Relaxed surfaces of Ti2O3 (R-3c)

Miller indices refer to the conventional cell with roughly a = 5.1 Å, c = 13.6 Å. A slab's termination, or an adsorbate's site, needn't be the most stable one. Unless it was free, the lattice is the bulk crystal's, which may come from another functional.

A (01-12) slab (12 O and 8 Ti atoms), relaxed in r2SCAN:
20
Lattice="5.097 0 0 0 5.4475 0 0 0 20.7513" pbc="T T F"
O 1.695 0.72 7.37
O 0.853 3.444 7.37
Ti 0.163 1.722 7.923
Ti 2.385 4.445 7.923
O 4.143 0.109 8.404
O 3.502 2.833 8.404
Ti 2.54 1.228 9.143
Ti 0.009 3.952 9.143
O 0.821 2.156 9.729
O 1.727 4.88 9.729
O 3.37 1.246 11.023
O 4.275 3.97 11.023
Ti 5.088 2.174 11.608
Ti 2.557 4.898 11.608
O 0.954 0.569 12.348
O 1.595 3.293 12.348
Ti 2.712 1.681 12.829
Ti 4.934 4.404 12.829
O 4.244 2.682 13.381
O 3.402 5.406 13.381

A (01-12) slab with H added as an adsorbate (1 H, 12 O and 8 Ti atoms), relaxed in r2SCAN with the first 10 atoms held:
21
Lattice="5.097 0 0 0 5.4475 0 0 0 20.7513" pbc="T T F"
O 1.695 0.72 6.12
O 0.853 3.444 6.12
Ti 0.163 1.722 6.673
Ti 2.385 4.445 6.673
O 4.143 0.109 7.154
O 3.502 2.833 7.154
Ti 2.54 1.228 7.893
Ti 0.009 3.952 7.893
O 0.821 2.156 8.479
O 1.727 4.88 8.479
O 3.38 1.229 9.746
O 4.289 3.957 9.751
Ti 2.602 4.848 10.312
Ti 5.082 2.152 10.354
O 0.992 0.555 11.011
O 1.618 3.288 11.053
Ti 2.725 1.658 11.563
Ti 5.073 4.405 11.869
O 4.253 2.7 12.094
O 3.487 5.402 12.067
H 0.758 4.59 13.384
